Relaxed structures from a DFT study of C at the coincidence interface of Cu(111) with Ta-terminated trigonal Ta2N(0001)

They can include metastable forms and reference structures, such as a clean host or a free molecule. Learned potentials proposed many of the starting structures, and made any amorphous part.

A periodic cell (CCu91N18Ta36), relaxed in r2SCAN with the first 31 atoms held:
146
Lattice="8.849 2.1896 0 -6.3207 6.5687 0 0 0 24.4581" pbc="T T T"
N 0.414 4.614 19.546
N 3.371 5.349 19.546
N 1.256 7.543 19.546
N -0.437 1.718 19.59
N 2.528 2.434 19.555
N 5.494 3.158 19.59
N -2.545 3.871 19.59
N -4.647 6.081 19.555
N -1.689 6.802 19.555
Ta 1.271 1.219 20.847
Ta 4.208 1.929 20.847
Ta -2.966 5.6 20.847
Ta 7.206 2.64 20.903
Ta -0.844 3.46 20.903
Ta 2.095 4.14 20.853
Ta 4.999 4.837 20.903
Ta 0.005 6.324 20.853
Ta 2.941 7.042 20.853
Cu 0.53 4.938 23.033
Cu 3.032 5.288 23.033
Cu -3.376 7.295 23.031
Cu 1.479 7.28 23.033
Cu 0.284 0.52 23.115
Cu 1.645 2.766 23.072
Cu 4.096 3.133 23.115
Cu -1.868 5.094 23.115
Cu -4.493 5.151 23.072
Cu -0.961 7.4 23.072
Cu -0.794 2.678 23.284
Cu 6.504 2.988 23.284
Cu 5.651 5.271 23.284
Cu 2.909 2.212 0.713
Cu -0.852 4.356 0.747
Cu 1.69 4.397 0.673
Cu 4.183 4.469 0.744
Cu -4.689 6.611 0.709
Cu -2.172 6.588 0.701
Cu 0.329 6.558 0.669
Cu 2.882 6.653 0.668
Cu 0.418 2.169 0.808
Cu 5.356 2.203 0.794
Cu 7.893 2.207 0.757
Cu -3.403 4.47 0.789
Cu 6.692 4.404 0.873
Cu 1.592 5.896 2.748
Cu -0.92 1.502 2.839
Cu 1.611 1.504 2.813
Cu 4.111 1.495 2.808
Cu -2.2 3.718 2.821
Cu 0.347 3.71 2.788
Cu 2.864 3.703 2.769
Cu 5.377 3.693 2.827
Cu -3.475 5.905 2.799
Cu -0.941 5.891 2.771
Cu 4.11 5.904 2.785
Cu 0.325 8.064 2.807
Cu 2.854 8.08 2.788
Cu -0.978 3.005 4.84
Cu 1.552 3.001 4.826
Cu 4.083 2.991 4.841
Cu -2.248 5.19 4.841
Cu 0.284 5.198 4.838
Cu 2.812 5.188 4.836
Cu 5.347 5.184 4.848
Cu 0.288 0.79 4.862
Cu 2.814 0.795 4.853
Cu 6.622 2.989 4.873
Cu -4.774 5.169 4.859
Cu -0.967 7.367 4.864
Cu 1.556 7.364 4.881
Cu 2.779 2.289 6.846
Cu 0.224 2.296 6.854
Cu 5.325 2.286 6.902
Cu -3.542 4.459 6.915
Cu -1.037 4.485 6.885
Cu 1.507 4.49 6.879
Cu 4.062 4.492 6.877
Cu 6.579 4.487 6.91
Cu -4.822 6.644 6.891
Cu -2.277 6.644 6.888
Cu 7.827 2.28 6.963
Cu 0.25 6.655 6.974
Cu 2.779 6.658 6.975
Cu 1.424 1.614 8.821
Cu 2.809 3.799 8.846
Cu 4.014 1.532 8.855
Cu 0.169 3.802 8.889
Cu 5.314 3.771 8.942
Cu -3.614 5.924 8.922
Cu -1.08 1.61 8.996
Cu -2.328 3.763 9.024
Cu -1.083 5.906 9.014
Cu 4.038 5.973 9.047
Cu 2.702 8.184 9.046
Cu 1.504 5.938 9.074
Cu 0.181 8.108 9.059
Cu 1.482 3.236 10.747
Cu 2.581 0.873 10.756
Cu 4.082 2.946 10.837
Cu 0.112 1.087 11.07
Cu 6.495 2.974 11.14
Cu -1.063 3.211 11.149
Cu -2.582 5.215 11.133
Cu 2.872 5.289 11.143
Cu -1.219 7.241 11.09
Cu 5.292 5.137 11.166
Cu 0.246 5.27 11.161
Cu -5.024 5.408 11.154
Cu 1.389 7.447 11.222
C 2.612 2.376 12.058
Ta 0.895 2.888 13.291
Ta 3.797 3.631 13.335
Ta -3.333 7.276 13.31
Ta -2.067 2.164 13.374
Ta -1.228 5.103 13.366
Ta 1.695 5.825 13.4
Ta 4.649 6.527 13.371
Ta -0.357 8.022 13.383
Ta 2.546 8.707 13.382
N -0.384 1.689 14.659
N 2.546 2.41 14.711
N 5.483 3.148 14.669
N -2.502 3.878 14.65
N 0.449 4.585 14.671
N 3.383 5.334 14.685
N -4.608 6.076 14.665
N -1.666 6.807 14.67
N 1.282 7.525 14.685
Ta 7.178 2.665 15.944
Ta -0.827 3.393 15.934
Ta 5.076 4.856 15.937
Ta -2.931 5.58 15.932
Ta 0.015 6.315 15.949
Ta 1.272 1.197 15.956
Ta 4.24 1.933 15.96
Ta 2.12 4.131 15.966
Ta 2.965 7.047 15.951
Ta 8.845 2.188 18.296
Ta 0.836 2.909 18.298
Ta 3.798 3.638 18.3
Ta 6.74 4.37 18.31
Ta -1.27 5.098 18.291
Ta 1.684 5.833 18.288
Ta 4.637 6.56 18.292
Ta -3.372 7.289 18.289
Ta -0.423 8.024 18.296

A periodic cell (CCu91N18Ta36), relaxed in r2SCAN with the first 31 atoms held:
146
Lattice="8.849 2.1896 0 -6.3207 6.5687 0 0 0 24.4581" pbc="T T T"
N 0.414 4.614 19.546
N 3.371 5.349 19.546
N 1.256 7.543 19.546
N -0.437 1.718 19.59
N 2.528 2.434 19.555
N 5.494 3.158 19.59
N -2.545 3.871 19.59
N -4.647 6.081 19.555
N -1.689 6.802 19.555
Ta 1.271 1.219 20.847
Ta 4.208 1.929 20.847
Ta -2.966 5.6 20.847
Ta 7.206 2.64 20.903
Ta -0.844 3.46 20.903
Ta 2.095 4.14 20.853
Ta 4.999 4.837 20.903
Ta 0.005 6.324 20.853
Ta 2.941 7.042 20.853
Cu 0.53 4.938 23.033
Cu 3.032 5.288 23.033
Cu -3.376 7.295 23.031
Cu 1.479 7.28 23.033
Cu 0.284 0.52 23.115
Cu 1.645 2.766 23.072
Cu 4.096 3.133 23.115
Cu -1.868 5.094 23.115
Cu -4.493 5.151 23.072
Cu -0.961 7.4 23.072
Cu -0.794 2.678 23.284
Cu 6.504 2.988 23.284
Cu 5.651 5.271 23.284
Cu 2.971 2.181 0.708
Cu 7.948 2.176 0.75
Cu -0.792 4.329 0.749
Cu 1.749 4.364 0.669
Cu 4.244 4.439 0.748
Cu 0.39 6.526 0.674
Cu -4.627 6.581 0.708
Cu -2.11 6.56 0.712
Cu 2.942 6.623 0.67
Cu 0.477 2.137 0.796
Cu 5.419 2.173 0.802
Cu -3.342 4.444 0.799
Cu -2.098 2.191 0.871
Cu 4.221 1.444 2.812
Cu -0.812 1.451 2.823
Cu 1.722 1.455 2.81
Cu 2.972 3.647 2.775
Cu 5.484 3.643 2.828
Cu -2.089 3.666 2.831
Cu 0.458 3.654 2.795
Cu -0.826 5.833 2.783
Cu 1.705 5.835 2.751
Cu 4.218 5.849 2.795
Cu -3.359 5.854 2.811
Cu 0.434 8.006 2.799
Cu 2.964 8.028 2.775
Cu 0.446 0.72 4.844
Cu -0.814 2.922 4.849
Cu 6.776 2.913 4.847
Cu -4.618 5.097 4.845
Cu 1.715 2.925 4.85
Cu 4.244 2.922 4.851
Cu -2.076 5.11 4.858
Cu 0.455 5.112 4.861
Cu 2.97 5.101 4.858
Cu 5.499 5.105 4.856
Cu -3.34 7.294 4.86
Cu -0.809 7.291 4.862
Cu 1.715 7.282 4.857
Cu -2.074 2.186 6.894
Cu 0.451 2.192 6.879
Cu 3.015 2.208 6.872
Cu 5.538 2.198 6.892
Cu 8.025 2.177 6.906
Cu -3.348 4.365 6.891
Cu -0.798 4.358 6.915
Cu 4.259 4.391 6.933
Cu -2.062 6.546 6.9
Cu -4.62 6.56 6.864
Cu 2.976 6.556 6.945
Cu 1.73 4.374 6.952
Cu 0.454 6.552 6.962
Cu 1.782 1.502 8.825
Cu 4.326 1.439 8.869
Cu -0.813 1.482 8.926
Cu -2.119 3.635 8.938
Cu -3.387 5.822 8.87
Cu 0.515 3.612 9.016
Cu 5.549 3.645 8.992
Cu 3.08 3.67 9.008
Cu -0.826 5.73 9.007
Cu 4.242 5.876 9.046
Cu 0.435 7.995 9.03
Cu 2.928 8.064 8.961
Cu 1.723 5.821 9.065
Cu -3.253 7.299 10.757
Cu 0.676 0.989 10.865
Cu -0.932 3.113 10.991
Cu -2.394 5.043 11.044
Cu 4.518 2.69 11.088
Cu 6.899 2.873 11.078
Cu 2.095 2.978 11.116
Cu 5.416 5.027 11.145
Cu -4.796 5.326 11.074
Cu -0.861 6.985 11.092
Cu 0.527 4.973 11.176
Cu 3.046 5.216 11.195
Cu 1.611 7.269 11.162
C -0.554 1.637 12.145
Ta 2.909 0.722 13.265
Ta 8.822 2.184 13.339
Ta 0.756 2.901 13.336
Ta -1.248 5.106 13.341
Ta 5.889 1.481 13.369
Ta 3.737 3.663 13.355
Ta 6.718 4.364 13.4
Ta 1.661 5.836 13.394
Ta 4.621 6.529 13.354
N 2.497 2.413 14.641
N -4.637 6.086 14.647
N -1.715 6.818 14.61
N 5.439 3.161 14.681
N -2.533 3.913 14.673
N 0.397 4.613 14.687
N 3.354 5.355 14.678
N 1.244 7.546 14.686
N -0.435 1.694 14.755
Ta 4.194 1.939 15.926
Ta 2.091 4.132 15.935
Ta 5.037 4.869 15.942
Ta -2.958 5.609 15.926
Ta -0.024 6.329 15.945
Ta 2.937 7.059 15.94
Ta 1.265 1.214 15.959
Ta 7.136 2.669 15.975
Ta -0.865 3.421 15.979
Ta 5.887 1.457 18.295
Ta 8.842 2.189 18.3
Ta 0.834 2.912 18.299
Ta 3.791 3.639 18.288
Ta 6.733 4.374 18.321
Ta -1.279 5.104 18.298
Ta 1.676 5.834 18.28
Ta 4.633 6.563 18.288
Ta -3.377 7.293 18.288

A periodic cell (CCu91N18Ta36), relaxed in r2SCAN with the first 31 atoms held:
146
Lattice="8.849 2.1896 0 -6.3207 6.5687 0 0 0 24.4581" pbc="T T T"
N 0.414 4.614 19.546
N 3.371 5.349 19.546
N 1.256 7.543 19.546
N -0.437 1.718 19.59
N 2.528 2.434 19.555
N 5.494 3.158 19.59
N -2.545 3.871 19.59
N -4.647 6.081 19.555
N -1.689 6.802 19.555
Ta 1.271 1.219 20.847
Ta 4.208 1.929 20.847
Ta -2.966 5.6 20.847
Ta 7.206 2.64 20.903
Ta -0.844 3.46 20.903
Ta 2.095 4.14 20.853
Ta 4.999 4.837 20.903
Ta 0.005 6.324 20.853
Ta 2.941 7.042 20.853
Cu 0.53 4.938 23.033
Cu 3.032 5.288 23.033
Cu -3.376 7.295 23.031
Cu 1.479 7.28 23.033
Cu 0.284 0.52 23.115
Cu 1.645 2.766 23.072
Cu 4.096 3.133 23.115
Cu -1.868 5.094 23.115
Cu -4.493 5.151 23.072
Cu -0.961 7.4 23.072
Cu -0.794 2.678 23.284
Cu 6.504 2.988 23.284
Cu 5.651 5.271 23.284
Cu 2.968 2.17 0.709
Cu 1.746 4.352 0.673
Cu -2.113 6.55 0.712
Cu 0.387 6.516 0.674
Cu -4.631 6.57 0.711
Cu 2.939 6.612 0.674
Cu 0.473 2.126 0.799
Cu 5.418 2.161 0.803
Cu 7.947 2.166 0.752
Cu -0.795 4.318 0.751
Cu -3.344 4.433 0.802
Cu 4.242 4.428 0.752
Cu 6.747 4.368 0.877
Cu -0.818 1.429 2.836
Cu 1.716 1.434 2.814
Cu 4.214 1.421 2.816
Cu -2.092 3.646 2.837
Cu 0.451 3.632 2.799
Cu 2.966 3.625 2.78
Cu 5.477 3.617 2.834
Cu -3.364 5.835 2.814
Cu -0.832 5.814 2.783
Cu 1.699 5.816 2.752
Cu 4.215 5.829 2.798
Cu 0.431 7.988 2.8
Cu 2.962 8.008 2.783
Cu 0.44 0.69 4.862
Cu -0.822 2.893 4.866
Cu 1.7 2.893 4.857
Cu 4.23 2.885 4.862
Cu 6.767 2.881 4.865
Cu -4.619 5.067 4.855
Cu -2.084 5.084 4.863
Cu 0.444 5.086 4.856
Cu 2.963 5.073 4.851
Cu 5.497 5.069 4.855
Cu -3.353 7.262 4.87
Cu -0.814 7.267 4.858
Cu 1.711 7.258 4.86
Cu 0.434 2.147 6.908
Cu 8.014 2.14 6.934
Cu 2.976 2.16 6.889
Cu 5.516 2.159 6.914
Cu -3.336 4.31 6.892
Cu -0.807 4.327 6.925
Cu 1.711 4.342 6.931
Cu 4.251 4.349 6.918
Cu 6.771 4.331 6.92
Cu -4.629 6.512 6.893
Cu -2.066 6.522 6.898
Cu 2.974 6.521 6.939
Cu 0.445 6.527 6.952
Cu 1.727 1.411 8.885
Cu 4.278 1.406 8.892
Cu -3.356 5.747 8.857
Cu -0.821 1.416 8.996
Cu -2.074 3.557 8.984
Cu 0.489 3.559 9.014
Cu 3.064 3.637 8.956
Cu 5.54 3.6 9.005
Cu -0.833 5.706 9.004
Cu 1.702 5.796 9.021
Cu 4.269 5.837 9.012
Cu 2.911 8.011 8.991
Cu 0.401 7.962 9.06
Cu -3.281 7.167 10.765
Cu 2.065 2.766 10.961
Cu 0.53 0.946 11.052
Cu 4.52 2.597 11.087
Cu -0.884 2.935 11.13
Cu -2.352 4.925 11.055
Cu 0.446 4.947 11.127
Cu 5.429 4.947 11.148
Cu -4.779 5.306 11.067
Cu 3.085 5.271 11.067
Cu -0.888 6.919 11.115
Cu 6.899 2.886 11.16
Cu 1.609 7.314 11.172
C 1.956 4.211 12.167
Ta 3.743 3.675 13.335
Ta -3.386 7.273 13.268
Ta 2.507 8.723 13.349
Ta 5.905 1.492 13.353
Ta -2.114 2.199 13.379
Ta 0.802 2.914 13.36
Ta -4.194 4.373 13.359
Ta -1.282 5.142 13.372
Ta 1.673 5.871 13.419
N 2.516 2.423 14.632
N -4.645 6.094 14.649
N -0.454 1.675 14.67
N 5.464 3.172 14.652
N -2.529 3.897 14.671
N 0.402 4.62 14.678
N 3.363 5.364 14.673
N -1.706 6.841 14.65
N 1.231 7.585 14.701
Ta 1.25 1.224 15.928
Ta 4.195 1.956 15.927
Ta 2.092 4.14 15.947
Ta 5.041 4.871 15.942
Ta -2.962 5.607 15.917
Ta 2.939 7.067 15.949
Ta 7.143 2.688 15.954
Ta -0.861 3.409 15.954
Ta -0.019 6.338 15.954
Ta 5.888 1.46 18.299
Ta 8.845 2.193 18.298
Ta 0.833 2.911 18.293
Ta 3.79 3.642 18.294
Ta 6.732 4.38 18.322
Ta -1.278 5.103 18.293
Ta 1.678 5.837 18.287
Ta 4.633 6.566 18.291
Ta -3.378 7.293 18.282

A periodic cell (CCu91N18Ta36), relaxed in r2SCAN with the first 31 atoms held:
146
Lattice="8.849 2.1896 0 -6.3207 6.5687 0 0 0 24.4581" pbc="T T T"
N 0.414 4.614 19.546
N 3.371 5.349 19.546
N 1.256 7.543 19.546
N -0.437 1.718 19.59
N 2.528 2.434 19.555
N 5.494 3.158 19.59
N -2.545 3.871 19.59
N -4.647 6.081 19.555
N -1.689 6.802 19.555
Ta 1.271 1.219 20.847
Ta 4.208 1.929 20.847
Ta -2.966 5.6 20.847
Ta 7.206 2.64 20.903
Ta -0.844 3.46 20.903
Ta 2.095 4.14 20.853
Ta 4.999 4.837 20.903
Ta 0.005 6.324 20.853
Ta 2.941 7.042 20.853
Cu 0.53 4.938 23.033
Cu 3.032 5.288 23.033
Cu -3.376 7.295 23.031
Cu 1.479 7.28 23.033
Cu 0.284 0.52 23.115
Cu 1.645 2.766 23.072
Cu 4.096 3.133 23.115
Cu -1.868 5.094 23.115
Cu -4.493 5.151 23.072
Cu -0.961 7.4 23.072
Cu -0.794 2.678 23.284
Cu 6.504 2.988 23.284
Cu 5.651 5.271 23.284
Cu 7.885 2.149 0.749
Cu 2.906 2.153 0.708
Cu 1.683 4.335 0.676
Cu 4.177 4.413 0.746
Cu -2.177 6.529 0.71
Cu 0.321 6.498 0.665
Cu -4.692 6.551 0.714
Cu 2.872 6.593 0.671
Cu 0.413 2.108 0.806
Cu 5.353 2.147 0.788
Cu -0.862 4.3 0.758
Cu -3.413 4.412 0.803
Cu 6.685 4.351 0.875
Cu 1.579 5.781 2.75
Cu -0.933 1.398 2.835
Cu 1.608 1.399 2.813
Cu 4.109 1.389 2.81
Cu -2.212 3.614 2.837
Cu 0.336 3.6 2.804
Cu 2.856 3.59 2.776
Cu 5.364 3.588 2.824
Cu -3.477 5.8 2.816
Cu -0.945 5.783 2.791
Cu 4.094 5.797 2.785
Cu 0.314 7.954 2.795
Cu 2.844 7.976 2.775
Cu 0.28 0.641 4.843
Cu 1.543 2.845 4.848
Cu -4.788 5.016 4.84
Cu 2.796 5.021 4.84
Cu 5.32 5.027 4.846
Cu 4.075 2.835 4.859
Cu 6.598 2.833 4.858
Cu -0.993 2.852 4.859
Cu -2.25 5.036 4.87
Cu 0.276 5.036 4.873
Cu -3.506 7.215 4.864
Cu -0.976 7.216 4.881
Cu 1.542 7.204 4.852
Cu 0.217 2.095 6.864
Cu 2.78 2.091 6.881
Cu 5.303 2.089 6.947
Cu 7.805 2.076 6.895
Cu -3.56 4.253 6.892
Cu -1.037 4.276 6.943
Cu 1.5 4.28 6.932
Cu 4.029 4.277 6.912
Cu 6.531 4.283 6.888
Cu -4.826 6.442 6.861
Cu 2.76 6.441 6.923
Cu -2.278 6.451 6.923
Cu 0.239 6.46 6.989
Cu 1.454 1.34 8.815
Cu 3.997 1.289 8.95
Cu -1.136 1.373 8.886
Cu 2.789 3.53 8.945
Cu -3.62 5.646 8.892
Cu 2.677 7.903 8.917
Cu -2.351 3.505 9.006
Cu 0.212 3.525 8.972
Cu 5.246 3.524 9.015
Cu 3.995 5.707 9.009
Cu -1.075 5.654 9.067
Cu 1.481 5.718 9.084
Cu 0.155 7.905 9.076
Cu 0.052 0.708 10.783
Cu -3.733 7.017 10.798
Cu 1.609 2.772 10.873
Cu 3.707 7.14 11.045
Cu 4.092 2.58 11.078
Cu -1.069 2.937 11.098
Cu -2.601 4.89 11.138
Cu 6.514 2.877 11.158
Cu 0.295 4.935 11.186
Cu 2.772 4.877 11.16
Cu 5.183 4.918 11.178
Cu -1.232 6.934 11.172
Cu 1.292 7.261 11.19
C 1.343 1.247 12.121
Ta 3.017 0.773 13.334
Ta 0.819 2.962 13.341
Ta -6.299 6.562 13.303
Ta 5.939 1.475 13.365
Ta -2.118 2.218 13.399
Ta 3.832 3.711 13.394
Ta -4.179 4.36 13.386
Ta -1.223 5.141 13.358
Ta 1.696 5.864 13.374
N -0.393 1.707 14.642
N 2.539 2.448 14.641
N -4.614 6.113 14.634
N 5.495 3.16 14.677
N -2.49 3.93 14.677
N 0.436 4.665 14.69
N 3.367 5.387 14.686
N -1.635 6.821 14.686
N 1.273 7.548 14.684
Ta 1.281 1.234 15.925
Ta 4.233 1.962 15.943
Ta 7.184 2.694 15.94
Ta -0.828 3.424 15.945
Ta 2.122 4.146 15.943
Ta 5.072 4.885 15.927
Ta -2.934 5.618 15.939
Ta 2.966 7.078 15.945
Ta 0.017 6.341 15.961
Ta -0.001 0.005 18.295
Ta 5.896 1.467 18.299
Ta 0.838 2.914 18.292
Ta 3.797 3.645 18.293
Ta 6.74 4.377 18.307
Ta -1.273 5.102 18.3
Ta 1.688 5.837 18.291
Ta 4.64 6.562 18.29
Ta -3.373 7.295 18.287

A periodic cell (CCu91N18Ta36), relaxed in r2SCAN with the first 31 atoms held:
146
Lattice="8.849 2.1896 0 -6.3207 6.5687 0 0 0 24.4581" pbc="T T T"
N 0.414 4.614 19.546
N 3.371 5.349 19.546
N 1.256 7.543 19.546
N -0.437 1.718 19.59
N 2.528 2.434 19.555
N 5.494 3.158 19.59
N -2.545 3.871 19.59
N -4.647 6.081 19.555
N -1.689 6.802 19.555
Ta 1.271 1.219 20.847
Ta 4.208 1.929 20.847
Ta -2.966 5.6 20.847
Ta 7.206 2.64 20.903
Ta -0.844 3.46 20.903
Ta 2.095 4.14 20.853
Ta 4.999 4.837 20.903
Ta 0.005 6.324 20.853
Ta 2.941 7.042 20.853
Cu 0.53 4.938 23.033
Cu 3.032 5.288 23.033
Cu -3.376 7.295 23.031
Cu 1.479 7.28 23.033
Cu 0.284 0.52 23.115
Cu 1.645 2.766 23.072
Cu 4.096 3.133 23.115
Cu -1.868 5.094 23.115
Cu -4.493 5.151 23.072
Cu -0.961 7.4 23.072
Cu -0.794 2.678 23.284
Cu 6.504 2.988 23.284
Cu 5.651 5.271 23.284
Cu 2.919 2.277 0.72
Cu -0.833 4.422 0.745
Cu 1.707 4.464 0.674
Cu 4.198 4.532 0.744
Cu 0.344 6.626 0.671
Cu -4.673 6.68 0.707
Cu -2.157 6.654 0.702
Cu 2.9 6.722 0.658
Cu 0.43 2.242 0.815
Cu 5.367 2.269 0.805
Cu 7.908 2.276 0.763
Cu -3.381 4.535 0.777
Cu -2.141 2.28 0.878
Cu 1.624 6.019 2.737
Cu 1.634 1.622 2.821
Cu 4.131 1.615 2.816
Cu -2.168 3.835 2.817
Cu 0.378 3.829 2.784
Cu 2.891 3.821 2.775
Cu 5.401 3.813 2.836
Cu -3.446 6.021 2.799
Cu -0.914 6.012 2.766
Cu 4.14 6.025 2.778
Cu 0.351 8.185 2.811
Cu 2.887 8.202 2.791
Cu -0.892 1.619 2.854
Cu -0.931 3.172 4.843
Cu 1.585 3.167 4.832
Cu -2.203 5.359 4.844
Cu 0.33 5.365 4.817
Cu 2.853 5.36 4.827
Cu 5.389 5.361 4.849
Cu 0.329 0.961 4.892
Cu 2.843 0.966 4.861
Cu 4.117 3.161 4.854
Cu 6.656 3.158 4.883
Cu -4.729 5.346 4.87
Cu -0.934 7.54 4.855
Cu 1.602 7.54 4.868
Cu -2.209 2.518 6.898
Cu 0.275 2.509 6.895
Cu 2.804 2.511 6.86
Cu 5.367 2.492 6.911
Cu -3.479 4.705 6.938
Cu -0.966 4.697 6.88
Cu 1.561 4.704 6.871
Cu 4.113 4.715 6.877
Cu -4.773 6.876 6.947
Cu -2.248 6.881 6.877
Cu 0.311 6.87 6.916
Cu 7.877 2.493 6.979
Cu 2.843 6.884 6.953
Cu 4.015 1.837 8.86
Cu 1.471 1.897 8.921
Cu 5.395 4.023 8.896
Cu 0.264 4.059 8.927
Cu 2.852 4.066 8.86
Cu -1.068 6.21 8.893
Cu 6.561 1.746 9.034
Cu -1.019 1.839 9.023
Cu -2.239 4.038 9.002
Cu 1.597 6.2 9.004
Cu -3.558 6.268 9.016
Cu 4.138 6.252 9.031
Cu 2.777 8.421 9.07
Cu 4.135 3.342 10.812
Cu 1.69 3.626 10.926
Cu 0.109 5.782 10.905
Cu 2.606 1.405 10.971
Cu -1.314 7.679 11.007
Cu 0.174 1.27 11.14
Cu 6.548 3.14 11.104
Cu -0.968 3.393 11.1
Cu 5.482 5.395 11.124
Cu -2.47 5.537 11.123
Cu 3.073 5.628 11.144
Cu -4.843 5.732 11.199
Cu 1.53 7.665 11.185
C 0.408 4.411 12.145
Ta 3.792 3.604 13.293
Ta 1.656 5.755 13.344
Ta -3.337 7.186 13.334
Ta -0.353 7.969 13.341
Ta 0.867 2.827 13.379
Ta 6.77 4.333 13.377
Ta -1.214 5.027 13.374
Ta 4.634 6.508 13.365
Ta 2.548 8.688 13.388
N 5.48 3.12 14.616
N -0.416 1.648 14.696
N 2.57 2.377 14.655
N -2.517 3.848 14.677
N 3.372 5.293 14.66
N -4.615 6.036 14.673
N -1.655 6.778 14.66
N 1.274 7.485 14.689
N 0.44 4.57 14.758
Ta 1.283 1.176 15.941
Ta 4.233 1.917 15.925
Ta 5.068 4.822 15.932
Ta -2.936 5.558 15.934
Ta 2.962 7.014 15.94
Ta 7.165 2.641 15.95
Ta -0.841 3.359 15.979
Ta 2.135 4.092 15.968
Ta 0.005 6.303 15.98
Ta 0.836 2.902 18.3
Ta 3.797 3.633 18.298
Ta 6.734 4.364 18.316
Ta -1.275 5.093 18.304
Ta 1.686 5.827 18.293
Ta 4.638 6.554 18.287
Ta -3.372 7.288 18.281
Ta -0.426 8.023 18.298
Ta 2.525 8.753 18.291

A periodic cell (CCu91N18Ta36), relaxed in r2SCAN with the first 31 atoms held:
146
Lattice="8.849 2.1896 0 -6.3207 6.5687 0 0 0 24.4581" pbc="T T T"
N 0.414 4.614 19.546
N 3.371 5.349 19.546
N 1.256 7.543 19.546
N -0.437 1.718 19.59
N 2.528 2.434 19.555
N 5.494 3.158 19.59
N -2.545 3.871 19.59
N -4.647 6.081 19.555
N -1.689 6.802 19.555
Ta 1.271 1.219 20.847
Ta 4.208 1.929 20.847
Ta -2.966 5.6 20.847
Ta 7.206 2.64 20.903
Ta -0.844 3.46 20.903
Ta 2.095 4.14 20.853
Ta 4.999 4.837 20.903
Ta 0.005 6.324 20.853
Ta 2.941 7.042 20.853
Cu 0.53 4.938 23.033
Cu 3.032 5.288 23.033
Cu -3.376 7.295 23.031
Cu 1.479 7.28 23.033
Cu 0.284 0.52 23.115
Cu 1.645 2.766 23.072
Cu 4.096 3.133 23.115
Cu -1.868 5.094 23.115
Cu -4.493 5.151 23.072
Cu -0.961 7.4 23.072
Cu -0.794 2.678 23.284
Cu 6.504 2.988 23.284
Cu 5.651 5.271 23.284
Cu 2.86 2.193 0.714
Cu 1.638 4.375 0.682
Cu 4.133 4.452 0.745
Cu 0.278 6.538 0.663
Cu -4.733 6.592 0.719
Cu -2.222 6.567 0.703
Cu 2.833 6.635 0.667
Cu 0.37 2.148 0.821
Cu 5.304 2.188 0.785
Cu 7.846 2.188 0.755
Cu -0.903 4.334 0.758
Cu -3.457 4.448 0.798
Cu 6.642 4.385 0.879
Cu 1.498 5.859 2.741
Cu -1.008 1.465 2.849
Cu 1.528 1.468 2.833
Cu 4.024 1.463 2.81
Cu -2.29 3.683 2.833
Cu 0.258 3.669 2.809
Cu 2.774 3.663 2.774
Cu 5.284 3.66 2.829
Cu -3.559 5.872 2.816
Cu -1.031 5.856 2.778
Cu 4.015 5.871 2.786
Cu 0.231 8.03 2.798
Cu 2.766 8.047 2.786
Cu 0.154 5.143 4.844
Cu 2.673 5.138 4.829
Cu 5.211 5.14 4.848
Cu 0.17 0.74 4.871
Cu 2.699 0.747 4.881
Cu 1.43 2.948 4.858
Cu 3.951 2.943 4.858
Cu 6.485 2.938 4.87
Cu -1.107 2.95 4.859
Cu -4.901 5.126 4.859
Cu -2.369 5.14 4.866
Cu -1.099 7.32 4.872
Cu 1.424 7.316 4.858
Cu 0.064 2.222 6.878
Cu 2.623 2.218 6.904
Cu 5.141 2.218 6.924
Cu 7.663 2.214 6.93
Cu -3.709 4.405 6.921
Cu -1.193 4.411 6.915
Cu 1.337 4.425 6.9
Cu 3.87 4.436 6.879
Cu 6.385 4.417 6.907
Cu -4.968 6.584 6.912
Cu -2.427 6.579 6.938
Cu 2.611 6.604 6.939
Cu 0.087 6.587 6.953
Cu 1.242 1.517 8.876
Cu 0.004 3.707 8.918
Cu 2.578 3.712 8.886
Cu 5.003 3.7 8.943
Cu 3.801 1.429 8.964
Cu -1.325 1.536 8.952
Cu -2.536 3.69 9.008
Cu -3.792 5.855 8.97
Cu 1.331 5.893 9.045
Cu 3.828 5.908 9.016
Cu -0.015 8.031 8.996
Cu 2.525 8.12 9.016
Cu -1.239 5.818 9.06
Cu 1.292 3.035 10.819
Cu 2.212 0.705 10.946
Cu -0.148 1.093 11.015
Cu 3.624 2.71 11.023
Cu 5.992 2.945 10.959
Cu -1.237 3.281 11.102
Cu 2.664 5.045 11.114
Cu 3.61 7.326 11.127
Cu 1.195 7.398 11.146
Cu 5.069 5.126 11.154
Cu -2.763 5.173 11.156
Cu 0.183 5.218 11.155
Cu -1.445 7.161 11.154
C 7.349 2.527 12.163
Ta -2.05 2.141 13.331
Ta 0.897 2.94 13.297
Ta -3.268 7.304 13.325
Ta 3.834 3.68 13.359
Ta -4.165 4.366 13.38
Ta -1.223 5.112 13.353
Ta 1.72 5.81 13.397
Ta -6.224 6.524 13.418
Ta -0.373 8.03 13.38
N -0.365 1.705 14.647
N 2.567 2.422 14.645
N -2.474 3.886 14.646
N 5.519 3.158 14.665
N 0.449 4.603 14.67
N 3.417 5.355 14.682
N -4.524 6.076 14.684
N -1.651 6.787 14.683
N 1.309 7.536 14.688
Ta 1.311 1.212 15.937
Ta 4.252 1.944 15.936
Ta -0.804 3.395 15.938
Ta 2.144 4.127 15.925
Ta 5.103 4.86 15.938
Ta 7.205 2.673 15.951
Ta -2.902 5.585 15.95
Ta 0.037 6.318 15.957
Ta 3 7.047 15.963
Ta 0.004 0.001 18.298
Ta 0.843 2.91 18.292
Ta 3.799 3.638 18.289
Ta 6.744 4.373 18.314
Ta -1.263 5.098 18.301
Ta 1.69 5.83 18.286
Ta 4.643 6.558 18.302
Ta -3.368 7.295 18.291
Ta -0.421 8.027 18.295
